Relaxed structures from a DFT study of interstitial H in a stack of amorphous HfO2 between W(110) electrodes with 6.2 more O per nm²

They can include metastable forms and reference structures, such as a clean host or a free molecule. Learned potentials proposed many of the starting structures, and made any amorphous part.

A periodic cell (HHf52O118W80), relaxed in r2SCAN:
251
Lattice="10.3903 0 0 -0.9665 10.9352 0 -1.0394 0.0606 28.8357" pbc="T T T"
W 0.14 2.038 0.031
W 7.907 2.577 0.023
W 7.711 5.378 -0.001
W 7.159 10.827 0.021
W 2.551 4.063 0.052
W -0.083 4.819 0.329
W 0.881 8.537 2.14
W 5.963 9.88 2.146
W 3.284 10.591 2.128
W 1.598 0.326 2.176
W 9.343 0.999 2.225
W 6.663 1.679 2.214
W 4.02 2.369 2.158
W 1.383 3.028 2.238
W 6.458 4.409 2.213
W 3.794 5.099 2.215
W 8.833 6.513 2.232
W 6.207 7.149 2.166
W 3.556 7.862 2.163
W 8.615 9.2 2.167
W 9.093 3.717 2.277
W 1.146 5.825 2.267
W 5.455 0.676 4.413
W 2.808 1.347 4.444
W 7.84 2.73 4.441
W 5.211 3.414 4.447
W 2.57 4.096 4.449
W 4.994 6.159 4.426
W 2.339 6.841 4.447
W 7.409 8.201 4.439
W 4.735 8.894 4.403
W 2.078 9.568 4.432
W -0.576 10.242 4.444
W 7.157 10.915 4.448
W 0.187 2.024 4.463
W -0.1 4.781 4.465
W 7.638 5.458 4.47
W -0.339 7.516 4.455
H 9.207 2.412 5.652
W 3.555 7.87 6.639
W 0.868 8.568 6.646
W 5.957 9.863 6.644
W 6.669 1.695 6.663
W 4.002 2.386 6.663
W 1.368 3.066 6.742
W 6.435 4.411 6.698
W 3.8 5.102 6.677
W 1.091 5.8 6.657
W 6.201 7.154 6.672
W 8.6 9.183 6.717
W 3.285 10.58 6.683
W 1.605 0.314 6.768
W 9.354 0.946 6.789
W 9.096 3.813 6.838
W 8.852 6.477 6.77
W 2.272 6.869 8.612
W 5.51 0.686 8.716
W 7.93 2.668 8.919
W 5.317 3.302 8.941
W 2.586 4.164 8.851
W 5.002 6.12 8.85
W -0.231 7.415 8.905
W 4.806 8.758 8.911
W -0.488 10.122 8.916
W 7.124 10.89 8.861
W 3.038 1.458 9.042
W 0.351 2.086 9.035
W 7.375 8.11 8.964
W 2.107 9.658 8.987
W 7.558 5.419 9.071
W 0.041 4.704 9.213
O 3.305 5.862 10.129
O 5.367 10.369 10.191
O 7.918 9.637 10.28
O 0.62 0.602 10.41
O 3.595 3.184 10.366
O 8.234 4.026 10.449
O 5.748 4.807 10.428
O 8.28 1.31 10.526
O 3.367 8.71 10.511
O 7.851 6.854 10.566
O 3.127 0.176 10.817
O 0.324 3.255 10.77
O 0.06 6.307 10.773
Hf 1.717 7.599 11.388
Hf 6.778 2.834 11.57
Hf 4.044 4.89 11.844
O -0.035 8.624 11.803
Hf 3.857 10.412 11.838
Hf 6.96 10.585 11.92
Hf 0.497 10.575 12.016
O 6.213 0.972 12.124
Hf 9.022 7.182 12.2
Hf -0.092 2.386 12.53
O 5.409 9.219 12.51
O 9.842 0.176 12.562
O 2.529 6.199 12.578
O 2.308 9.199 12.738
O 1.74 1.523 12.917
O 8.268 2.542 12.9
O 5.466 3.635 12.873
O 7.872 8.818 12.91
O 2.98 3.854 13.248
O 5.101 6.122 13.187
O 0.018 6.475 13.553
O 4.187 0.356 13.732
O 7.78 6.398 13.7
O -0.025 4.001 13.757
Hf 6.139 7.811 13.772
O 0.271 9.885 14.143
O 7.723 0.117 14.24
Hf 1.643 5.196 14.168
Hf 3.199 2.077 14.272
O -0.398 1.442 14.596
Hf 8.709 10.18 14.557
Hf 5.423 4.732 14.721
Hf 2.201 9.75 14.743
Hf 8.055 2.16 14.915
O 7.312 4.065 14.926
Hf 9.12 5.488 14.957
O 4.52 8.67 14.971
O 7.15 8.828 15.311
O 4.661 2.951 15.525
O 1.931 3.222 15.53
O 3.468 5.477 15.491
O 2.323 0.725 15.679
O 5.818 6.584 15.816
O 2.162 7.968 15.802
O 0.632 5.565 15.916
Hf 5.562 10.235 15.864
O -1.078 7.543 15.976
O 6.703 1.336 16.208
Hf 0.568 1.837 16.374
O 9.237 3 16.373
O 3.502 10.44 16.411
O 8.82 10.856 16.502
Hf 3.919 7.302 16.607
O 8.225 5.515 16.861
Hf 7.455 7.462 16.937
Hf 2.781 4.26 17.228
Hf 0.638 7.353 17.162
O 0.64 9.489 17.358
Hf 5.45 2.383 17.461
O 6.195 9.223 17.473
Hf 2.963 0.049 17.645
O 4.861 4.409 17.699
O 2.558 6.248 17.714
O 0.841 3.369 17.809
O 3.453 2.087 17.938
Hf 9.223 4.199 18.072
O 7.293 3.22 18.178
O 1.066 0.943 18.305
O -0.031 5.804 18.455
O 8.678 8.185 18.518
Hf -1.126 10.175 18.456
O 5.792 0.593 18.624
O 4.068 8.413 18.561
O 6.513 6.746 18.717
O 8.435 0.061 19.048
O 1.226 7.804 19.159
O 2.485 4.285 19.303
Hf 6.133 4.809 19.335
Hf 5.736 9.748 19.423
O 2.289 10.666 19.565
Hf 7.709 1.882 19.737
Hf 1.423 2.571 19.733
O -0.801 2.662 19.713
O 8.134 5.106 19.749
O 5.607 2.775 19.794
Hf 1.286 5.809 19.985
Hf 2.735 8.553 20.109
Hf 8.096 7.115 20.19
Hf 4.662 1.087 20.41
O -0.631 9.892 20.362
O 6.66 8.551 20.826
O 3.069 2.222 20.941
O 4.19 9.871 20.867
O 6.848 0.601 20.986
O 2.833 6.642 21.022
O -0.391 6.769 21.006
O 0.803 4.098 21.153
O 5.829 5.237 21.212
O 0.814 1.439 21.587
O 7.741 2.929 21.623
O 1.781 9.189 21.852
Hf 0.091 10.256 22.088
Hf -0.633 2.997 22.178
O 7.734 6.884 22.407
O 4.839 1.113 22.478
O 4.108 8.097 22.812
Hf 6.887 1.353 22.946
Hf 2.419 2.287 22.937
Hf 6.961 4.879 22.865
Hf 6.107 8.139 22.909
Hf 3.46 10.039 22.888
O 9.107 4.782 23.029
Hf 3.311 6.173 23.009
Hf -0.574 6.735 23.004
O 2.634 0.233 23.237
O 8.915 1.297 23.204
O -0.926 8.885 23.18
O 5.7 10.141 23.337
O 3.016 4.2 23.433
O 1.398 6.714 23.49
O 5.405 6.143 23.571
O 6.271 3.193 23.692
O 0.594 2.641 23.839
O 3.627 10.161 24.915
O 0.789 0.112 24.959
O 3.003 2.071 24.976
O 6.221 8.178 24.986
O 6.772 1.172 25.112
Hf -0.757 1.415 25.115
O 7.242 5.296 25.131
O -0.861 7.012 25.061
O 3.338 6.366 25.194
O 1.082 8.969 25.171
O 7.822 10.447 25.237
Hf -0.992 9.153 25.291
Hf 1.82 10.967 25.383
O 8.694 3.158 25.469
Hf 2.805 4.032 25.621
O 0.95 4.96 25.553
Hf 5.778 10.135 25.641
O 4.818 4.334 25.729
Hf 1.427 7.015 25.71
Hf 6.513 3.146 25.754
Hf 5.469 6.333 25.802
Hf -1.198 5.08 26.181
O -0.039 1.043 27.333
O 0.072 6.653 27.28
O 4.785 7.655 27.342
O 2.837 0.193 27.381
O 2.489 3.011 27.441
O 7.298 4.125 27.374
O 2.138 8.266 27.439
O -0.624 9.139 27.369
O 4.608 10.432 27.413
O 5.276 2.324 27.456
O 7.025 9.672 27.466
O -0.275 3.808 27.64
W 1.743 1.339 28.726
W -1.23 7.517 28.743
W 6.495 8.029 28.723
W 3.76 8.829 28.708
W 1.104 9.539 28.731
W -1.618 10.352 28.723
W 4.474 0.646 28.751
W 4.15 3.445 28.831
W 4.143 6.083 28.808
W 1.483 6.758 28.814

A periodic cell (HHf52O118W80), relaxed in r2SCAN:
251
Lattice="10.3903 0 0 -0.9665 10.9352 0 -1.0394 0.0606 28.8357" pbc="T T T"
W 0.145 2.038 0.031
W 7.912 2.576 0.022
W 7.161 10.828 0.019
W 2.554 4.061 0.053
W -0.081 4.818 0.328
W 0.887 8.539 2.138
W 5.967 9.881 2.146
W 3.289 10.592 2.127
W 1.601 0.326 2.176
W 9.347 0.999 2.225
W 6.668 1.68 2.213
W 4.023 2.369 2.158
W 1.385 3.027 2.242
W 6.463 4.409 2.212
W 3.8 5.1 2.214
W 8.838 6.515 2.228
W 6.212 7.149 2.164
W 3.561 7.864 2.162
W 8.618 9.201 2.165
W 9.096 3.716 2.27
W 1.156 5.829 2.259
W 5.461 0.678 4.413
W 2.813 1.345 4.444
W 5.216 3.414 4.448
W 2.574 4.093 4.449
W -0.075 4.816 4.45
W 4.998 6.159 4.426
W 2.347 6.843 4.446
W 7.414 8.201 4.438
W 4.742 8.894 4.403
W 2.085 9.569 4.432
W -0.57 10.238 4.443
W 0.185 1.992 4.48
W 7.841 2.705 4.456
W 7.635 5.464 4.468
W -0.335 7.522 4.453
W 7.166 10.921 4.453
H 9.445 3.326 5.128
W 3.561 7.869 6.638
W 0.873 8.569 6.646
W 5.965 9.865 6.643
W 6.684 1.697 6.66
W 4.007 2.383 6.664
W 1.373 3.065 6.741
W 6.44 4.41 6.7
W 3.809 5.104 6.678
W 1.096 5.801 6.658
W 6.208 7.155 6.675
W 8.607 9.188 6.715
W 3.29 10.58 6.683
W 1.607 0.315 6.769
W 9.354 0.983 6.76
W 8.857 6.469 6.771
W 9.096 3.775 6.874
W 2.281 6.872 8.611
W 5.518 0.682 8.715
W 7.917 2.665 8.937
W 5.316 3.299 8.941
W 2.588 4.163 8.852
W 5.007 6.116 8.854
W -0.225 7.416 8.903
W 4.811 8.757 8.911
W -0.487 10.129 8.911
W 7.133 10.893 8.854
W 3.034 1.459 9.034
W 0.351 2.078 9.039
W 7.382 8.109 8.963
W 2.113 9.66 8.985
W 7.565 5.419 9.074
W 0.062 4.708 9.205
O 3.305 5.863 10.13
O 5.381 10.365 10.189
O 7.922 9.636 10.277
O 0.614 0.597 10.416
O 3.592 3.176 10.36
O 5.732 4.794 10.442
O 8.284 1.307 10.529
O 8.208 4.017 10.467
O 3.371 8.711 10.51
O 7.848 6.851 10.568
O 3.12 0.177 10.816
O 0.309 3.253 10.765
O 0.063 6.309 10.771
Hf 1.717 7.602 11.386
Hf 6.761 2.839 11.583
Hf 4.036 4.891 11.85
O -0.037 8.624 11.8
Hf 3.853 10.415 11.831
Hf 6.958 10.581 11.916
Hf 0.494 10.576 12.02
O 6.21 0.969 12.123
Hf 9.021 7.182 12.199
Hf -0.102 2.386 12.53
O 5.404 9.218 12.51
O 9.836 0.175 12.566
O 2.526 6.206 12.583
O 2.305 9.202 12.735
O 1.73 1.523 12.919
O 8.258 2.541 12.905
O 5.443 3.623 12.889
O 7.868 8.817 12.909
O 2.957 3.853 13.24
O 5.1 6.117 13.191
O 0.012 6.475 13.554
O 4.181 0.36 13.727
O 7.776 6.398 13.7
O -0.037 4.002 13.757
Hf 6.134 7.811 13.772
O 0.268 9.885 14.145
O 7.718 0.117 14.244
Hf 1.635 5.198 14.167
Hf 3.195 2.081 14.268
O -0.403 1.442 14.597
Hf 8.705 10.179 14.558
Hf 5.418 4.734 14.731
Hf 2.2 9.752 14.742
Hf 8.051 2.159 14.919
O 7.307 4.065 14.929
Hf 9.113 5.487 14.957
O 4.515 8.671 14.972
O 7.145 8.827 15.31
O 4.649 2.955 15.532
O 1.925 3.223 15.528
O 3.462 5.478 15.49
O 2.321 0.727 15.678
O 5.812 6.586 15.82
O 2.157 7.971 15.803
O 0.625 5.566 15.916
Hf 5.558 10.235 15.865
O -1.083 7.545 15.975
O 6.696 1.337 16.209
Hf 0.566 1.838 16.373
O 9.234 3 16.375
O 3.498 10.441 16.41
O 8.815 10.857 16.503
Hf 3.913 7.304 16.609
O 8.221 5.517 16.863
Hf 7.451 7.464 16.938
Hf 2.78 4.259 17.226
Hf 0.632 7.354 17.161
O 0.635 9.491 17.358
Hf 5.446 2.383 17.464
O 6.195 9.226 17.474
Hf 2.959 0.05 17.644
O 4.86 4.412 17.698
O 2.553 6.246 17.713
O 0.84 3.371 17.808
O 3.449 2.087 17.942
Hf 9.221 4.2 18.073
O 7.29 3.221 18.179
O 1.063 0.944 18.305
O -0.035 5.806 18.456
O 8.678 8.186 18.517
Hf -1.129 10.176 18.455
O 5.79 0.593 18.624
O 4.066 8.412 18.559
O 6.512 6.749 18.719
O 8.434 0.062 19.048
O 1.224 7.805 19.157
O 2.486 4.284 19.302
Hf 6.132 4.811 19.336
Hf 5.735 9.749 19.424
O 2.287 10.667 19.564
Hf 7.706 1.883 19.736
Hf 1.424 2.571 19.732
O -0.802 2.663 19.713
O 5.604 2.775 19.792
O 8.133 5.107 19.751
Hf 1.287 5.809 19.982
Hf 2.733 8.553 20.107
Hf 8.098 7.116 20.19
Hf 4.66 1.087 20.41
O -0.634 9.89 20.362
O 6.661 8.552 20.826
O 3.068 2.223 20.942
O 4.189 9.87 20.866
O 6.846 0.601 20.985
O 2.833 6.643 21.021
O -0.39 6.769 21.005
O 0.803 4.098 21.15
O 5.825 5.234 21.213
O 0.814 1.438 21.585
O 7.739 2.928 21.621
O 1.78 9.189 21.851
Hf 0.09 10.256 22.087
Hf -0.634 2.996 22.174
O 7.734 6.883 22.406
O 4.838 1.112 22.477
O 4.108 8.096 22.811
Hf 6.886 1.352 22.945
Hf 2.419 2.287 22.936
Hf 6.961 4.878 22.863
Hf 6.108 8.138 22.908
Hf 3.459 10.038 22.888
O 9.107 4.781 23.026
Hf 3.311 6.172 23.007
Hf -0.573 6.734 23.003
O 2.634 0.233 23.236
O 8.914 1.297 23.202
O -0.926 8.885 23.18
O 5.699 10.141 23.335
O 3.015 4.2 23.432
O 1.399 6.713 23.489
O 5.406 6.143 23.57
O 6.271 3.192 23.691
O 0.593 2.64 23.836
O 3.627 10.16 24.914
O 0.789 0.111 24.958
O 3.002 2.071 24.975
O 6.223 8.178 24.985
O 6.773 1.172 25.111
Hf -0.757 1.415 25.113
O 7.242 5.295 25.13
O -0.86 7.011 25.06
O 3.339 6.365 25.193
O 1.082 8.968 25.169
O 7.823 10.447 25.235
Hf -0.992 9.152 25.29
Hf 1.82 10.966 25.382
O 8.695 3.158 25.468
Hf 2.806 4.032 25.621
O 0.95 4.959 25.552
Hf 5.779 10.134 25.64
O 4.819 4.334 25.728
Hf 1.428 7.014 25.708
Hf 6.513 3.146 25.754
Hf 5.47 6.333 25.802
Hf -1.197 5.079 26.181
O -0.035 1.044 27.333
O 0.074 6.653 27.279
O 4.787 7.657 27.34
O 2.841 0.196 27.38
O 2.492 3.011 27.441
O 7.301 4.123 27.373
O 2.142 8.267 27.437
O -0.621 9.14 27.368
O 4.61 10.432 27.412
O 5.278 2.324 27.456
O 7.027 9.673 27.465
O -0.273 3.807 27.64
W 1.747 1.34 28.726
W -1.226 7.52 28.741
W 6.497 8.03 28.721
W 3.763 8.83 28.706
W 1.109 9.54 28.729
W -1.613 10.353 28.723
W 4.477 0.646 28.75
W 4.154 3.446 28.831
W 6.676 5.44 28.832
W 4.146 6.084 28.808
W 1.489 6.758 28.812

A periodic cell (HHf52O118W80), relaxed in r2SCAN:
251
Lattice="10.3903 0 0 -0.9665 10.9352 0 -1.0394 0.0606 28.8357" pbc="T T T"
W 0.133 2.039 0.032
W 7.897 2.573 0.022
W 7.7 5.378 -0.001
W 7.148 10.827 0.02
W 2.542 4.059 0.055
W -0.095 4.816 0.33
W 0.875 8.534 2.139
W 5.955 9.881 2.148
W 3.278 10.592 2.127
W 1.586 0.322 2.172
W 9.334 0.996 2.222
W 6.659 1.683 2.218
W 4.015 2.369 2.154
W 1.371 3.026 2.242
W 6.449 4.407 2.214
W 3.786 5.099 2.215
W 8.826 6.512 2.231
W 6.196 7.15 2.165
W 3.546 7.862 2.166
W 8.604 9.198 2.166
W 9.078 3.717 2.279
W 1.134 5.823 2.268
W 5.456 0.676 4.413
W 2.834 1.34 4.408
W 5.21 3.417 4.45
W 2.562 4.102 4.448
W 4.982 6.157 4.429
W 2.329 6.839 4.449
W 7.398 8.198 4.438
W 4.726 8.892 4.402
W 2.068 9.566 4.438
W -0.587 10.233 4.436
W 0.096 2.043 4.461
W 7.865 2.719 4.472
W -0.114 4.771 4.472
W 7.624 5.456 4.463
W -0.352 7.512 4.455
W 7.151 10.919 4.451
H 1.486 1.664 5.626
W 3.543 7.868 6.645
W 5.952 9.868 6.641
W 6.671 1.696 6.652
W 4.004 2.384 6.676
W 6.429 4.41 6.694
W 3.791 5.1 6.686
W 1.072 5.796 6.663
W 6.19 7.155 6.669
W 0.852 8.551 6.651
W 8.589 9.181 6.713
W 3.28 10.575 6.688
W 1.59 0.264 6.832
W 9.333 0.982 6.751
W 1.339 3.102 6.783
W 9.082 3.758 6.772
W 8.838 6.461 6.761
W 2.257 6.864 8.616
W 5.512 0.687 8.719
W 4.992 6.124 8.85
W 7.13 10.91 8.848
W 7.942 2.679 8.899
W 5.322 3.307 8.944
W 2.58 4.164 8.868
W -0.249 7.389 8.904
W 7.365 8.119 8.949
W 4.796 8.764 8.911
W -0.513 10.097 8.938
W 0.339 2.061 9.041
W 2.101 9.652 8.996
W 3.059 1.465 9.052
W 7.551 5.43 9.055
W -0.024 4.671 9.22
O 3.295 5.867 10.138
O 5.38 10.373 10.19
O 7.925 9.648 10.266
O 0.625 0.586 10.415
O 3.601 3.193 10.38
O 8.302 4.062 10.416
O 5.767 4.824 10.419
O 8.29 1.323 10.523
O 7.875 6.869 10.543
O 3.377 8.714 10.52
O 3.121 0.169 10.818
O 0.352 3.233 10.77
O 0.071 6.295 10.774
Hf 1.725 7.595 11.391
Hf 6.805 2.831 11.553
Hf 4.058 4.891 11.842
O -0.03 8.62 11.802
Hf 3.863 10.421 11.832
Hf 6.967 10.583 11.914
Hf 0.505 10.569 12.025
O 6.226 0.982 12.121
Hf 9.032 7.177 12.196
Hf -0.077 2.384 12.536
O 5.413 9.228 12.512
O 9.848 0.174 12.565
O 2.538 6.196 12.584
O 2.313 9.202 12.738
O 1.752 1.521 12.921
O 8.284 2.555 12.896
O 5.499 3.647 12.856
O 7.875 8.815 12.901
O 5.109 6.129 13.184
O 3.013 3.857 13.263
O 0.026 6.477 13.554
O 4.199 0.357 13.732
O 7.789 6.397 13.695
O -0.005 4.001 13.756
Hf 6.145 7.814 13.77
O 0.276 9.882 14.147
O 7.73 0.12 14.238
Hf 1.658 5.196 14.172
Hf 3.209 2.073 14.28
O -0.392 1.443 14.596
Hf 8.714 10.18 14.558
Hf 5.431 4.73 14.711
Hf 2.21 9.748 14.743
Hf 8.06 2.162 14.913
O 7.322 4.067 14.925
Hf 9.131 5.492 14.958
O 4.525 8.671 14.97
O 7.158 8.829 15.309
O 4.68 2.947 15.517
O 1.941 3.22 15.535
O 3.479 5.478 15.494
O 2.328 0.722 15.68
O 5.827 6.583 15.811
O 2.17 7.968 15.803
O 0.643 5.565 15.917
Hf 5.568 10.236 15.863
O -1.071 7.54 15.976
O 6.713 1.335 16.211
Hf 0.574 1.837 16.376
O 9.242 2.999 16.372
O 3.509 10.441 16.41
O 8.825 10.856 16.502
Hf 3.929 7.302 16.606
O 8.231 5.515 16.86
Hf 7.46 7.46 16.936
Hf 2.782 4.265 17.234
Hf 0.647 7.352 17.164
O 0.644 9.487 17.36
Hf 5.454 2.381 17.459
O 6.197 9.221 17.469
Hf 2.968 0.048 17.646
O 4.861 4.406 17.7
O 2.566 6.253 17.714
O 0.843 3.368 17.809
O 3.456 2.086 17.935
Hf 9.225 4.198 18.073
O 7.294 3.22 18.178
O 1.069 0.942 18.306
O -0.024 5.802 18.454
O 8.678 8.185 18.52
Hf -1.125 10.174 18.456
O 5.793 0.593 18.624
O 4.072 8.416 18.564
O 6.513 6.744 18.712
O 8.436 0.059 19.046
O 1.227 7.803 19.163
O 2.482 4.287 19.306
Hf 6.135 4.807 19.334
Hf 5.735 9.746 19.421
O 2.29 10.667 19.566
Hf 7.71 1.88 19.737
Hf 1.422 2.571 19.735
O -0.8 2.662 19.713
O 8.137 5.107 19.746
O 5.609 2.775 19.795
Hf 1.282 5.809 19.993
Hf 2.738 8.552 20.111
Hf 8.092 7.114 20.191
Hf 4.662 1.088 20.411
O -0.631 9.893 20.362
O 6.657 8.549 20.825
O 3.068 2.222 20.942
O 4.19 9.872 20.868
O 6.849 0.601 20.987
O 2.834 6.641 21.024
O -0.395 6.769 21.007
O 0.802 4.097 21.157
O 5.835 5.24 21.21
O 0.813 1.439 21.589
O 7.742 2.929 21.623
O 1.781 9.19 21.852
Hf 0.09 10.257 22.089
Hf -0.635 2.996 22.181
O 7.733 6.886 22.41
O 4.838 1.114 22.479
O 4.106 8.098 22.812
Hf 6.886 1.353 22.946
Hf 2.418 2.288 22.938
Hf 6.96 4.88 22.866
Hf 6.105 8.139 22.91
Hf 3.458 10.04 22.889
O 9.105 4.783 23.031
Hf 3.308 6.174 23.013
Hf -0.576 6.737 23.006
O 2.633 0.234 23.238
O 8.913 1.297 23.206
O -0.927 8.887 23.18
O 5.698 10.141 23.337
O 3.013 4.201 23.434
O 1.395 6.715 23.491
O 5.403 6.143 23.571
O 6.27 3.193 23.692
O 0.592 2.641 23.841
O 3.625 10.161 24.915
O 0.787 0.113 24.961
O 3.002 2.072 24.977
O 6.217 8.178 24.988
O 6.771 1.173 25.112
Hf -0.761 1.416 25.117
O 7.239 5.297 25.133
O -0.864 7.014 25.061
O 3.335 6.367 25.196
O 1.08 8.97 25.172
O 7.82 10.447 25.238
Hf -0.993 9.155 25.291
Hf 1.818 10.968 25.383
O 8.691 3.159 25.47
Hf 2.802 4.033 25.623
O 0.947 4.96 25.553
Hf 5.775 10.135 25.642
O 4.816 4.335 25.726
Hf 1.424 7.016 25.712
Hf 6.51 3.147 25.755
Hf 5.466 6.333 25.805
Hf -1.201 5.081 26.181
O -0.046 1.043 27.334
O 0.067 6.652 27.279
O 4.777 7.656 27.343
O 2.828 0.192 27.382
O 2.48 3.01 27.441
O 7.296 4.124 27.378
O 2.131 8.264 27.439
O -0.631 9.138 27.369
O 4.599 10.431 27.413
O 5.27 2.328 27.454
O 7.016 9.671 27.466
O -0.282 3.809 27.641
W 1.736 1.34 28.726
W -1.238 7.515 28.742
W 6.486 8.029 28.724
W 3.75 8.829 28.708
W 1.098 9.536 28.732
W -1.625 10.353 28.722
W 4.465 0.642 28.752
W 4.143 3.449 28.827
W 4.134 6.081 28.806
W 1.473 6.757 28.817
